Relaxed point defects in Sm2C3N6 (R-3c)

Each is one defect in a periodic cell, named by the atoms that it adds and removes. Nearby atoms may have rearranged, and its site needn't be the most stable one. Unless it was free, the lattice is the bulk crystal's, which may come from another functional.

One interstitial Sm atom (C18N36Sm13, charge +2, atomic moments summing to 0.5 μB), loosely relaxed in r2SCAN:
67
Lattice="-3.3342 -1.925 -9.9991 -10.0025 5.7749 0 0 11.5499 0" pbc="T T T"
Sm -3.331 9.622 -9.99
Sm -3.283 1.96 -9.809
Sm -6.726 7.72 -9.809
Sm -10 13.409 -9.829
N -12.112 5.768 -8.81
N -5.607 9.71 -8.801
N -12.273 13.386 -8.824
N -9.419 3.887 -8.667
N -5.253 6.209 -8.676
N -8.775 7.254 -8.654
N -12.651 9.749 -8.672
N -8.566 11.886 -8.651
N -5.313 1.424 -8.637
C -12.024 5.481 -7.603
C -2.561 7.674 -7.612
C -5.421 9.929 -7.587
C -5.71 1.662 -7.497
C -9.022 4.119 -7.527
C -5.258 5.743 -7.537
C -9.151 7.469 -7.503
C -12.275 9.968 -7.521
C -8.562 11.458 -7.496
N -6.117 1.866 -6.359
N -8.649 4.38 -6.387
N -11.889 5.238 -6.415
N -5.23 5.283 -6.401
N -9.536 7.657 -6.356
N -2.838 7.682 -6.427
N -11.918 10.207 -6.376
N -5.28 10.16 -6.4
N -8.532 11.033 -6.349
Sm -6.682 3.846 -5.122
Sm -9.988 9.628 -5.052
Sm -3.337 9.622 -5.044
Sm -9.997 5.767 -4.929
Sm -3.342 5.772 -4.923
Sm -6.659 11.557 -4.847
N -4.803 4.366 -3.629
N -8.058 5.238 -3.576
N -1.418 5.19 -3.601
N -10.501 7.714 -3.551
N -3.801 7.739 -3.62
N -8.106 10.115 -3.577
N -1.451 10.158 -3.562
N -4.69 11.018 -3.591
N -7.221 13.534 -3.619
C -4.773 3.94 -2.482
C -1.061 5.429 -2.456
C -4.186 7.928 -2.473
C -4.316 11.278 -2.45
C -7.627 13.737 -2.481
C -7.916 5.469 -2.389
C -10.777 7.723 -2.365
C -8.078 9.655 -2.441
C -1.316 9.916 -2.375
N -4.769 3.511 -1.328
N -0.686 5.648 -1.305
N -4.561 8.143 -1.323
N -8.083 9.188 -1.303
N -3.919 11.51 -1.311
N -8.024 13.974 -1.341
N -1.064 2.011 -1.153
N -7.73 5.687 -1.175
N -1.225 9.63 -1.167
Sm -3.342 1.986 -0.152
Sm -6.612 7.674 -0.174
Sm -10.044 13.442 -0.175

One interstitial C atom (C19N36Sm12, charge +4), loosely relaxed in r2SCAN:
67
Lattice="-3.3342 -1.925 -9.9991 -10.0025 5.7749 0 0 11.5499 0" pbc="T T T"
Sm -6.192 8.026 -9.895
Sm -10.111 13.315 -9.852
Sm -3.537 1.997 -9.848
C -8.145 5.846 -9.326
N -8.604 4.627 -8.932
N -11.938 6.134 -8.772
N -5.859 9.972 -8.781
N -5.565 1.551 -8.747
N -8.596 11.948 -8.697
N -5.184 6.244 -8.65
N -8.139 6.979 -8.585
N -12.796 9.651 -8.62
N -12.054 12.999 -8.499
C -5.912 1.735 -7.589
C -8.685 4.447 -7.649
C -11.894 5.773 -7.596
C -5.499 10.173 -7.628
C -8.546 11.448 -7.576
C -5.258 5.781 -7.512
C -8.706 7.212 -7.456
C -12.421 9.833 -7.472
C -2.472 7.43 -7.367
N -8.764 4.25 -6.492
N -9.217 7.573 -6.457
N -5.158 10.39 -6.477
N -8.464 10.95 -6.46
N -6.275 1.892 -6.427
N -5.321 5.325 -6.374
N -11.822 5.418 -6.429
N -12.053 10.037 -6.319
N -2.907 7.623 -6.225
Sm -3.276 9.74 -5.26
Sm -10.017 9.705 -5.154
Sm -6.626 3.769 -5.09
Sm -3.354 5.647 -4.883
Sm -6.629 11.56 -4.934
Sm -10.063 5.796 -4.782
N -4.759 4.146 -3.716
N -8.104 5.103 -3.651
N -1.306 5.311 -3.685
N -10.49 7.794 -3.705
N -1.46 10.051 -3.706
N -8.169 10.247 -3.684
N -4.715 10.763 -3.626
N -7.136 13.477 -3.579
N -3.945 6.933 -2.729
C -0.951 2.243 -2.581
C -1.326 9.637 -2.558
C -8.235 9.826 -2.551
C -4.818 3.869 -2.524
C -7.834 5.327 -2.484
C -1.013 5.542 -2.516
C -4.328 11.125 -2.518
C -7.518 13.626 -2.431
C -4.214 7.317 -1.655
N -1.38 2.488 -1.467
N -1.224 9.232 -1.409
N -8.323 9.375 -1.407
N -3.923 11.459 -1.407
N -4.895 3.596 -1.336
N -7.546 5.559 -1.305
N -0.712 5.745 -1.346
N -7.896 13.811 -1.27
N -4.536 8.054 -0.621
Sm -7.23 7.665 -0.54
Sm -3.43 2.029 -0.3
Sm -9.948 13.415 -0.108

N in place of one Sm atom (C18N37Sm11, charge +2, atomic moments summing to 1.4 μB), loosely relaxed in r2SCAN:
66
Lattice="-3.3342 -1.925 -9.9991 -10.0025 5.7749 0 0 11.5499 0" pbc="T T T"
Sm -3.326 1.907 -9.869
Sm -9.977 13.475 -9.881
N -5.342 1.358 -8.658
N -9.385 3.957 -8.66
N -5.425 5.782 -8.716
N -11.755 6.258 -8.653
N -8.845 7.526 -8.688
N -12.836 9.757 -8.671
N -8.56 11.95 -8.671
N -5.926 9.755 -8.577
N -12.044 12.966 -8.638
C -5.704 1.609 -7.512
C -9.012 4.16 -7.508
C -5.396 5.588 -7.512
C -11.802 5.803 -7.516
C -9.033 7.62 -7.49
C -12.452 9.923 -7.517
C -8.584 11.531 -7.52
C -12.413 13.176 -7.49
C -5.627 9.892 -7.42
N -6.076 1.838 -6.362
N -8.655 4.394 -6.354
N -11.817 5.356 -6.368
N -12.091 10.106 -6.357
N -8.58 11.11 -6.364
N -5.329 5.334 -6.311
N -2.8 7.589 -6.334
N -9.308 7.71 -6.293
N -5.318 10.066 -6.219
Sm -3.277 9.632 -5.272
Sm -6.732 3.738 -5.057
Sm -10.035 9.73 -5.088
Sm -6.714 11.519 -4.9
Sm -3.359 5.704 -4.819
Sm -9.922 5.823 -4.838
N -10.576 7.802 -3.67
N -4.801 4.234 -3.63
N -7.977 5.276 -3.603
N -1.36 5.333 -3.623
N -3.82 7.766 -3.555
N -8.141 10.077 -3.627
N -7.325 13.469 -3.61
N -1.41 10.137 -3.526
N -4.667 11.002 -3.538
C -0.969 2.211 -2.519
C -4.788 3.71 -2.513
C -0.957 5.548 -2.482
C -7.511 5.552 -2.499
C -4.054 8.184 -2.46
C -8.088 9.618 -2.49
C -7.748 13.774 -2.499
C -1.673 9.706 -2.441
C -4.178 10.98 -2.448
N -1.346 2.418 -1.372
N -4.818 3.191 -1.404
N -7.026 5.788 -1.399
N -8.062 9.163 -1.351
N -8.155 14.121 -1.393
N -0.538 5.738 -1.349
N -4.312 8.635 -1.301
N -1.954 9.231 -1.296
N -3.643 10.968 -1.293
N -3.306 9.618 -0.781
Sm -6.517 7.798 -0.145
Sm -0.115 7.756 -0.145
Sm -3.288 13.298 -0.087

N in place of one Sm atom (C18N37Sm11, charge -2), loosely relaxed in r2SCAN:
66
Lattice="-3.3342 -1.925 -9.9991 -10.0025 5.7749 0 0 11.5499 0" pbc="T T T"
Sm -3.318 1.934 -9.872
N -7.132 9.446 -9.766
Sm -10.063 13.441 -9.835
N -5.878 9.649 -9.012
N -12.126 5.988 -8.77
N -12.568 9.61 -8.681
N -12.047 12.937 -8.659
N -5.29 1.507 -8.566
N -9.49 3.859 -8.606
N -5.157 5.842 -8.646
N -9.086 7.146 -8.608
N -8.514 12.18 -8.491
C -5.738 9.834 -7.781
C -12.051 5.686 -7.589
C -9.07 4.071 -7.475
C -5.228 5.534 -7.485
C -9.245 7.459 -7.461
C -12.22 9.892 -7.545
C -12.389 13.209 -7.518
C -5.617 1.68 -7.399
C -8.519 11.72 -7.358
N -5.423 10.058 -6.615
N -11.957 5.374 -6.404
N -2.735 7.673 -6.37
N -11.883 10.208 -6.404
N -8.675 4.299 -6.337
N -5.276 5.218 -6.276
N -9.422 7.755 -6.259
N -5.96 1.835 -6.231
N -8.494 11.258 -6.22
Sm -6.696 3.829 -5.055
Sm -3.336 9.615 -5.14
Sm -9.955 9.678 -5.094
Sm -3.355 5.746 -4.947
Sm -10.028 5.835 -4.939
Sm -6.529 11.506 -4.804
N -3.862 7.747 -3.816
N -1.495 10.14 -3.825
N -4.79 4.35 -3.597
N -8.101 5.223 -3.619
N -1.385 5.258 -3.638
N -10.573 7.792 -3.627
N -7.999 10.056 -3.632
N -7.141 13.436 -3.584
N -4.574 10.984 -3.306
C -4.456 7.766 -2.721
C -1.199 9.599 -2.743
C -0.991 2.274 -2.505
C -0.988 5.49 -2.503
C -8.047 9.607 -2.489
C -4.787 3.931 -2.449
C -7.806 5.41 -2.44
C -7.499 13.565 -2.409
C -4.069 11.166 -2.203
N -5.034 7.787 -1.671
N -0.907 9.082 -1.702
N -1.396 2.573 -1.388
N -0.565 5.684 -1.37
N -8.133 9.161 -1.357
N -4.813 3.502 -1.3
N -7.497 5.579 -1.269
N -3.405 11.452 -1.182
N -7.833 13.716 -1.246
Sm -3.336 2.112 -0.073
Sm -6.701 7.638 -0.13
Sm -0.063 7.677 -0.143

N in place of one Sm atom (C18N37Sm11, charge +3, atomic moments summing to 2.1 μB), loosely relaxed in r2SCAN:
66
Lattice="-3.3342 -1.925 -9.9991 -10.0025 5.7749 0 0 11.5499 0" pbc="T T T"
Sm -3.329 1.889 -9.901
Sm -10.016 13.466 -9.838
N -5.427 5.636 -8.753
N -5.384 1.306 -8.685
N -8.916 7.565 -8.719
N -12.851 9.735 -8.69
N -5.596 9.959 -8.654
N -8.547 11.925 -8.68
N -9.391 3.961 -8.646
N -11.764 6.239 -8.643
N -12.089 12.962 -8.619
C -5.709 1.541 -7.522
C -9.007 4.16 -7.497
C -5.388 5.499 -7.542
C -11.793 5.795 -7.502
C -9.069 7.631 -7.512
C -12.484 9.917 -7.533
C -5.45 10.011 -7.45
C -8.563 11.511 -7.527
C -12.454 13.201 -7.478
N -6.03 1.743 -6.356
N -2.139 4.344 -6.371
N -8.557 11.093 -6.369
N -8.639 4.388 -6.346
N -5.312 5.304 -6.331
N -11.792 5.361 -6.346
N -2.836 7.643 -6.322
N -9.303 7.7 -6.307
N -5.28 10.119 -6.232
Sm -3.197 9.632 -5.2
Sm -6.728 3.733 -5.066
Sm -10.082 9.732 -5.123
Sm -3.353 5.743 -4.828
Sm -9.882 5.825 -4.812
Sm -6.779 11.508 -4.81
N -1.36 5.349 -3.651
N -10.601 7.81 -3.699
N -4.818 4.275 -3.637
N -7.941 5.25 -3.605
N -8.174 10.008 -3.643
N -7.326 13.469 -3.605
N -3.798 7.786 -3.513
N -1.396 10.169 -3.477
N -4.688 10.977 -3.513
C -1.006 2.241 -2.558
C -4.815 3.768 -2.516
C -7.502 5.525 -2.489
C -0.946 5.545 -2.511
C -8.119 9.554 -2.503
C -7.741 13.771 -2.486
C -4.033 8.191 -2.413
C -1.674 9.748 -2.39
C -4.209 10.968 -2.418
N -1.396 2.47 -1.418
N -4.856 3.261 -1.401
N -0.513 5.718 -1.38
N -7.045 5.763 -1.379
N -8.089 9.104 -1.365
N -8.139 14.11 -1.379
N -4.302 8.632 -1.252
N -3.68 10.975 -1.258
N -1.958 9.272 -1.248
N -3.318 9.631 -0.736
Sm -0.108 7.735 -0.152
Sm -3.356 13.359 -0.201
Sm -6.532 7.76 -0.149

N in place of one Sm atom (C18N37Sm11, charge +1, atomic moments summing to 0.7 μB), loosely relaxed in r2SCAN:
66
Lattice="-3.3342 -1.925 -9.9991 -10.0025 5.7749 0 0 11.5499 0" pbc="T T T"
Sm -3.342 1.908 -9.881
Sm -9.995 13.479 -9.899
N -5.365 1.403 -8.664
N -9.402 3.938 -8.665
N -5.355 5.863 -8.672
N -11.839 6.205 -8.667
N -12.797 9.75 -8.685
N -8.573 11.957 -8.674
N -8.848 7.398 -8.649
N -5.894 9.779 -8.565
N -12.036 12.961 -8.638
C -5.728 1.641 -7.516
C -9.022 4.134 -7.514
C -5.352 5.624 -7.482
C -11.853 5.762 -7.526
C -9.08 7.552 -7.475
C -12.42 9.924 -7.53
C -8.589 11.544 -7.521
C -12.4 13.175 -7.489
C -5.602 9.919 -7.41
N -6.103 1.857 -6.365
N -8.663 4.357 -6.361
N -11.839 5.316 -6.376
N -12.065 10.119 -6.371
N -8.579 11.132 -6.363
N -5.308 5.335 -6.282
N -2.779 7.59 -6.332
N -9.354 7.698 -6.27
N -5.3 10.093 -6.203
Sm -3.286 9.62 -5.259
Sm -6.73 3.776 -5.07
Sm -10.012 9.66 -5.126
Sm -9.918 5.866 -4.893
Sm -6.71 11.542 -4.898
Sm -3.336 5.688 -4.84
N -4.777 4.228 -3.631
N -7.982 5.296 -3.612
N -1.353 5.293 -3.629
N -3.814 7.748 -3.551
N -10.596 7.791 -3.646
N -8.128 10.089 -3.628
N -7.305 13.487 -3.608
N -1.415 10.153 -3.541
N -4.664 11.017 -3.536
C -0.98 2.197 -2.496
C -4.777 3.704 -2.515
C -0.964 5.527 -2.49
C -7.514 5.562 -2.507
C -4.048 8.183 -2.461
C -8.084 9.634 -2.49
C -1.67 9.715 -2.459
C -7.746 13.784 -2.503
C -4.169 10.994 -2.448
N -4.819 3.184 -1.406
N -0.559 5.739 -1.353
N -7.024 5.79 -1.405
N -8.17 14.121 -1.399
N -1.355 2.403 -1.346
N -4.31 8.649 -1.311
N -8.067 9.182 -1.349
N -1.945 9.235 -1.312
N -3.632 10.978 -1.295
N -3.294 9.62 -0.788
Sm -6.522 7.82 -0.103
Sm -0.132 7.752 -0.132
Sm -3.288 13.306 -0.072

N in place of one Sm atom (C18N37Sm11, charge -1, atomic moments summing to 0.7 μB), loosely relaxed in r2SCAN:
66
Lattice="-3.3342 -1.925 -9.9991 -10.0025 5.7749 0 0 11.5499 0" pbc="T T T"
Sm -13.252 7.718 -9.886
N -6.652 8.805 -9.855
Sm -10.09 13.455 -9.85
N -6.223 9.773 -8.941
N -12.08 5.986 -8.78
N -9.135 7.336 -8.694
N -12.589 9.643 -8.702
N -12.063 12.945 -8.667
N -5.249 1.517 -8.576
N -9.464 3.864 -8.625
N -5.157 5.962 -8.614
N -8.507 12.154 -8.538
C -5.83 9.688 -7.735
C -12.026 5.68 -7.599
C -12.242 9.918 -7.564
C -9.059 4.064 -7.487
C -5.237 5.586 -7.473
C -9.29 7.551 -7.521
C -12.379 13.216 -7.519
C -5.568 1.655 -7.399
C -8.504 11.705 -7.399
N -5.439 9.905 -6.616
N -11.955 5.365 -6.412
N -2.701 7.679 -6.362
N -11.907 10.228 -6.422
N -8.675 4.281 -6.343
N -5.293 5.205 -6.282
N -9.461 7.756 -6.299
N -8.475 11.25 -6.258
N -5.898 1.766 -6.224
Sm -6.705 3.806 -5.08
Sm -3.26 9.594 -5.128
Sm -9.98 9.685 -5.129
Sm -10.01 5.848 -4.969
Sm -3.372 5.768 -4.957
Sm -6.606 11.495 -4.786
N -3.87 7.758 -3.807
N -1.503 10.212 -3.79
N -8.041 10.047 -3.657
N -4.806 4.344 -3.618
N -8.076 5.218 -3.643
N -1.404 5.243 -3.637
N -10.556 7.808 -3.636
N -7.142 13.41 -3.592
N -4.626 10.9 -3.18
C -4.379 7.768 -2.668
C -1.194 9.721 -2.685
C -0.963 2.274 -2.511
C -4.805 3.936 -2.471
C -7.765 5.424 -2.471
C -1.009 5.483 -2.502
C -8.048 9.595 -2.514
C -7.522 13.563 -2.424
C -4.181 11.07 -2.075
N -4.869 7.794 -1.573
N -0.893 9.261 -1.62
N -1.363 2.547 -1.381
N -0.588 5.686 -1.368
N -8.087 9.148 -1.382
N -4.834 3.511 -1.318
N -7.437 5.61 -1.307
N -7.874 13.736 -1.272
N -3.707 11.502 -0.97
Sm -0.107 7.705 -0.158
Sm -3.31 2.263 -0.102
Sm -6.624 7.656 -0.129

N in place of one C atom (C17N37Sm12, charge +1), loosely relaxed in r2SCAN:
66
Lattice="-3.3342 -1.925 -9.9991 -10.0025 5.7749 0 0 11.5499 0" pbc="T T T"
Sm -9.994 13.466 -9.882
Sm -3.351 1.866 -9.846
Sm -6.744 7.68 -9.806
N -9.432 3.909 -8.675
N -5.208 6.235 -8.692
N -8.73 7.218 -8.663
N -8.57 11.984 -8.653
N -5.341 1.355 -8.63
N -11.892 6.159 -8.628
N -12.733 9.617 -8.604
N -6.177 9.674 -8.63
N -11.956 12.919 -8.608
C -5.715 1.625 -7.493
C -9.026 4.151 -7.545
C -11.898 5.728 -7.483
C -5.227 5.791 -7.542
C -9.07 7.485 -7.516
C -12.366 9.864 -7.458
C -5.778 9.883 -7.493
C -8.581 11.559 -7.502
C -12.358 13.183 -7.48
N -6.1 1.867 -6.354
N -8.639 4.428 -6.413
N -5.212 5.349 -6.401
N -2.778 7.642 -6.353
N -9.424 7.72 -6.367
N -5.392 10.123 -6.353
N -8.561 11.133 -6.351
N -11.874 5.296 -6.329
N -12.018 10.14 -6.319
Sm -6.676 3.871 -5.161
Sm -3.417 9.633 -5.211
Sm -9.996 9.685 -5.093
Sm -9.941 5.87 -4.965
Sm -3.349 5.79 -4.84
Sm -6.686 11.58 -4.845
N -8.049 5.257 -3.654
N -10.562 7.765 -3.66
N -4.633 11.056 -3.664
N -4.805 4.339 -3.629
N -1.349 5.291 -3.6
N -3.827 7.825 -3.633
N -8.113 10.127 -3.6
N -1.398 10.068 -3.582
N -7.26 13.571 -3.65
C -0.958 2.189 -2.516
C -4.779 3.854 -2.502
C -7.659 5.49 -2.513
C -0.971 5.5 -2.453
C -4.254 8.003 -2.497
C -8.103 9.646 -2.472
N -1.379 9.618 -2.497
C -4.223 11.253 -2.525
C -7.668 13.767 -2.511
N -1.343 2.411 -1.374
N -4.787 3.372 -1.375
N -7.253 5.692 -1.375
N -4.657 8.206 -1.356
N -1.388 9.17 -1.411
N -3.787 11.423 -1.389
N -8.061 13.992 -1.369
N -0.577 5.684 -1.305
N -8.124 9.164 -1.345
Sm -6.685 7.672 -0.168
Sm -3.345 1.91 -0.148
Sm -9.937 13.366 -0.029

Sm in place of one N atom (C18N35Sm13, charge +2), loosely relaxed in r2SCAN:
66
Lattice="-3.3342 -1.925 -9.9991 -10.0025 5.7749 0 0 11.5499 0" pbc="T T T"
Sm -3.352 1.861 -9.84
Sm -6.615 7.707 -9.8
Sm -10.116 13.507 -9.817
N -5.701 1.871 -8.92
N -8.863 3.918 -8.858
N -5.481 5.724 -8.788
N -5.974 9.798 -8.77
N -8.638 11.897 -8.818
N -11.931 6.099 -8.675
N -8.682 7.233 -8.684
N -12.797 9.616 -8.6
N -12.059 12.964 -8.571
C -5.941 1.892 -7.695
C -8.609 11.454 -7.668
C -8.71 4.139 -7.635
C -5.338 5.481 -7.571
C -5.589 9.995 -7.613
C -11.891 5.659 -7.524
C -9.062 7.43 -7.531
C -12.447 9.825 -7.437
C -12.435 13.144 -7.406
N -6.182 1.9 -6.502
N -5.226 10.203 -6.467
N -8.551 11.017 -6.523
N -8.567 4.369 -6.449
N -11.827 5.217 -6.386
N -5.178 5.248 -6.385
N -9.451 7.599 -6.382
N -2.108 4.282 -6.28
N -2.817 7.535 -6.26
Sm -10.001 9.614 -5.204
Sm -3.309 9.592 -5.112
Sm -6.612 3.824 -5.016
Sm -6.698 11.526 -4.995
Sm -9.963 5.741 -4.877
Sm -3.398 5.672 -4.655
N -10.561 7.754 -3.665
N -8.097 10.069 -3.695
N -4.737 10.992 -3.683
N -7.975 5.256 -3.605
N -3.98 7.799 -3.598
N -1.435 10.079 -3.585
N -11.175 11.114 -3.646
N -7.246 13.442 -3.648
N -4.927 4.21 -3.328
C -0.974 2.2 -2.535
C -8.106 9.682 -2.535
C -4.389 11.185 -2.527
C -7.59 13.669 -2.495
C -7.656 5.507 -2.449
C -1.107 5.522 -2.446
C -4.209 7.804 -2.406
C -1.406 9.617 -2.449
C -4.331 4.527 -2.292
N -1.387 2.455 -1.401
N -8.138 9.287 -1.365
N -4.018 11.363 -1.365
N -7.307 5.736 -1.292
N -1.411 9.148 -1.308
N -7.928 13.922 -1.335
N -1.008 5.693 -1.211
N -4.442 7.832 -1.181
Sm -3.389 5.697 -0.32
Sm -3.41 13.398 -0.278
Sm -6.704 7.769 -0.164
Sm -9.959 13.426 -0.092

Sm in place of one N atom (C18N35Sm13, charge -2), loosely relaxed in r2SCAN:
66
Lattice="-3.3342 -1.925 -9.9991 -10.0025 5.7749 0 0 11.5499 0" pbc="T T T"
Sm -3.49 1.995 -9.965
Sm -3.421 5.68 -9.991
Sm -6.661 7.668 -9.79
N -8.89 3.852 -9.101
N -5.704 1.705 -8.858
N -6.096 9.748 -8.79
N -8.683 11.81 -8.814
N -12.001 6.231 -8.661
N -8.744 7.269 -8.701
N -12.005 12.943 -8.623
N -2.852 3.815 -8.52
N -5.351 6.152 -8.407
C -8.831 4.101 -7.868
C -5.636 9.945 -7.669
C -8.641 11.425 -7.652
C -5.84 1.863 -7.625
C -11.953 5.835 -7.5
C -9.041 7.458 -7.517
C -12.446 9.791 -7.371
C -12.278 13.171 -7.447
C -5.26 5.717 -7.236
N -8.803 4.373 -6.688
N -5.192 10.172 -6.548
N -8.569 11.03 -6.488
N -5.972 1.988 -6.413
N -11.884 5.433 -6.344
N -9.347 7.624 -6.347
N -2.561 7.614 -6.264
N -12.049 10.006 -6.236
N -5.149 5.299 -6.094
Sm -3.261 9.623 -5.211
Sm -6.651 11.553 -5.083
Sm -9.851 5.671 -4.981
Sm -9.981 9.684 -5.023
Sm -3.09 5.748 -4.454
Sm -6.055 3.769 -4.356
N -4.64 11.136 -3.788
N -7.878 5.208 -3.679
N -10.493 7.657 -3.658
N -4.091 7.957 -3.691
N -7.829 9.931 -3.741
N -7.343 13.332 -3.688
N -1.366 10.018 -3.628
N -10.909 11.106 -3.526
N -4.26 4.388 -2.968
C -0.963 2.142 -2.559
C -7.966 9.613 -2.567
C -4.33 11.241 -2.607
C -7.758 5.546 -2.494
C -4.346 7.927 -2.506
C -1.413 9.573 -2.482
C -7.768 13.523 -2.549
C -1.514 5.727 -2.442
C -5.001 3.769 -1.931
N -1.428 2.422 -1.452
N -8.117 9.276 -1.389
N -3.994 11.324 -1.426
N -8.186 13.735 -1.416
N -7.626 5.851 -1.32
N -4.593 7.884 -1.283
N -1.483 9.134 -1.333
N -1.081 5.731 -1.15
Sm -3.578 5.555 -0.999
Sm -3.524 1.916 -0.387
Sm -6.608 3.731 -0.227
Sm -6.784 7.717 -0.096

Sm in place of one N atom (C18N35Sm13, charge -4), relaxed in r2SCAN:
66
Lattice="-3.3342 -1.925 -9.9991 -10.0025 5.7749 0 0 11.5499 0" pbc="T T T"
Sm -3.488 1.961 -9.986
Sm -3.456 5.696 -9.966
Sm -6.744 7.75 -9.987
N -9.024 3.911 -9.031
N -8.697 11.942 -8.781
N -5.564 1.604 -8.738
N -8.714 7.348 -8.671
N -6.172 9.802 -8.72
N -12.03 6.222 -8.614
N -12.82 9.573 -8.59
N -12.027 12.927 -8.588
N -5.398 6.177 -8.457
C -8.856 4.099 -7.805
C -5.729 9.866 -7.574
C -8.655 11.508 -7.636
C -5.757 1.827 -7.536
C -12.023 5.714 -7.484
C -9.007 7.447 -7.483
C -12.339 9.712 -7.463
C -12.286 13.131 -7.401
C -5.287 5.719 -7.301
N -8.709 4.306 -6.615
N -8.581 11.069 -6.488
N -11.985 5.211 -6.363
N -5.303 9.96 -6.418
N -5.954 2.015 -6.338
N -9.318 7.532 -6.304
N -11.878 9.867 -6.345
N -5.143 5.269 -6.168
N -2.553 7.535 -6.21
Sm -6.613 11.574 -5.099
Sm -9.963 5.57 -5.034
Sm -9.884 9.588 -5.019
Sm -3.431 9.337 -4.812
Sm -3.009 5.579 -4.581
Sm -6.139 3.811 -4.409
N -4.59 11.423 -3.833
N -7.969 5.239 -3.681
N -10.495 7.567 -3.663
N -7.729 9.911 -3.745
N -7.379 13.339 -3.679
N -1.325 9.93 -3.609
N -10.828 10.912 -3.505
N -3.952 7.414 -3.449
N -4.235 4.177 -3.103
C -0.936 2.064 -2.554
C -4.205 8.403 -2.602
C -7.928 9.644 -2.565
C -4.311 11.483 -2.646
C -7.832 5.601 -2.504
C -1.504 5.606 -2.494
C -7.789 13.543 -2.536
C -1.328 9.597 -2.428
C -5.022 3.833 -1.974
Sm -3.723 5.908 -1.454
N -4.005 11.552 -1.452
N -1.374 2.352 -1.44
N -8.14 9.357 -1.386
N -8.207 13.762 -1.402
N -7.678 5.934 -1.34
N -4.736 8.154 -1.346
N -1.179 5.763 -1.182
N -1.349 9.267 -1.245
Sm -3.526 2.074 -0.369
Sm -6.612 3.83 -0.272
Sm -6.694 7.809 -0.141

Sm in place of one N atom (C18N35Sm13, charge +3, atomic moments summing to 0.5 μB), loosely relaxed in r2SCAN:
66
Lattice="-3.3342 -1.925 -9.9991 -10.0025 5.7749 0 0 11.5499 0" pbc="T T T"
Sm -3.351 1.825 -9.841
Sm -6.615 7.688 -9.783
Sm -10.163 13.505 -9.732
N -5.695 1.864 -8.886
N -8.863 3.911 -8.833
N -5.491 5.633 -8.834
N -8.635 11.941 -8.784
N -11.915 6.068 -8.677
N -8.668 7.181 -8.672
N -12.754 9.623 -8.698
N -5.956 9.75 -8.725
N -12.2 13.003 -8.666
C -5.951 1.888 -7.664
C -8.713 4.136 -7.613
C -5.343 5.401 -7.619
C -12.37 9.868 -7.556
C -5.584 9.987 -7.57
C -8.609 11.487 -7.635
C -11.88 5.649 -7.518
C -9.05 7.407 -7.524
C -2.547 7.445 -7.506
N -6.212 1.907 -6.476
N -8.553 11.042 -6.495
N -8.567 4.369 -6.428
N -11.822 5.229 -6.371
N -5.184 5.172 -6.431
N -9.439 7.6 -6.379
N -2.904 7.638 -6.353
N -12.008 10.144 -6.415
N -5.233 10.236 -6.429
Sm -9.996 9.596 -5.195
Sm -3.316 9.646 -5.07
Sm -6.656 3.824 -5.031
Sm -6.705 11.534 -4.956
Sm -9.971 5.774 -4.85
Sm -3.323 5.753 -4.928
N -1.325 5.265 -3.653
N -8.145 10.117 -3.667
N -7.969 5.249 -3.585
N -3.855 7.734 -3.59
N -10.576 7.759 -3.648
N -1.431 10.106 -3.572
N -4.765 10.961 -3.623
N -7.134 13.494 -3.613
N -4.808 4.366 -3.363
C -1 2.188 -2.518
C -1.2 5.462 -2.461
C -8.136 9.698 -2.519
C -4.413 11.161 -2.47
C -7.503 13.699 -2.464
C -7.637 5.485 -2.428
C -4.138 7.766 -2.409
C -1.411 9.633 -2.442
C -4.344 4.586 -2.277
N -1.419 2.427 -1.382
N -8.152 9.273 -1.361
N -7.269 5.699 -1.274
N -1.423 9.148 -1.309
N -4.039 11.344 -1.31
N -7.871 13.927 -1.311
N -1.079 5.651 -1.234
N -4.41 7.791 -1.192
Sm -3.379 5.706 -0.188
Sm -6.702 7.782 -0.19
Sm -3.393 13.347 -0.199
Sm -9.95 13.382 -0.216

Sm in place of one N atom (C18N35Sm13, charge +1, atomic moments summing to 0.5 μB), loosely relaxed in r2SCAN:
66
Lattice="-3.3342 -1.925 -9.9991 -10.0025 5.7749 0 0 11.5499 0" pbc="T T T"
Sm -3.323 1.901 -9.852
Sm -6.613 7.743 -9.831
N -5.646 1.84 -8.903
N -8.905 3.909 -8.864
N -8.596 11.897 -8.877
N -5.964 9.837 -8.82
N -5.429 5.892 -8.676
N -11.917 6.141 -8.678
N -8.689 7.272 -8.707
N -11.901 12.986 -8.561
N -12.811 9.641 -8.546
C -5.887 1.887 -7.678
C -5.578 9.993 -7.659
C -8.586 11.457 -7.727
C -8.741 4.129 -7.641
C -9.076 7.459 -7.555
C -5.328 5.584 -7.47
C -11.91 5.659 -7.545
C -2.478 4.031 -7.368
C -12.32 13.109 -7.398
N -8.549 11.019 -6.578
N -6.132 1.923 -6.486
N -8.584 4.361 -6.458
N -5.214 10.157 -6.503
N -11.877 5.181 -6.42
N -9.476 7.618 -6.408
N -5.211 5.282 -6.294
N -2.754 7.44 -6.261
N -2.158 4.214 -6.199
Sm -3.309 9.498 -5.154
Sm -10.008 9.633 -5.2
Sm -6.668 11.517 -5.047
Sm -6.595 3.833 -4.902
Sm -10.018 5.738 -4.924
Sm -3.432 5.554 -4.514
N -10.528 7.75 -3.695
N -8.068 10.058 -3.724
N -4.722 10.959 -3.729
N -7.325 13.373 -3.682
N -8.11 5.24 -3.606
N -3.988 7.743 -3.597
N -1.46 10.047 -3.611
N -11.165 11.1 -3.609
N -5.054 4.195 -3.196
C -8.07 9.694 -2.556
C -4.366 11.192 -2.582
C -0.889 2.179 -2.543
C -7.797 5.53 -2.456
C -1.412 9.606 -2.465
C -7.663 13.603 -2.528
C -1.091 5.536 -2.411
C -4.217 7.796 -2.403
C -4.436 4.54 -2.123
N -1.256 2.415 -1.391
N -8.092 9.322 -1.379
N -3.988 11.409 -1.429
N -7.985 13.864 -1.366
N -7.474 5.794 -1.301
N -1.398 9.164 -1.315
N -0.976 5.742 -1.184
N -4.443 7.876 -1.183
Sm -3.348 1.921 -0.362
Sm -3.415 5.653 -0.31
Sm -6.707 7.756 -0.173
Sm -6.695 3.875 -0.003
Sm -9.958 13.49 0
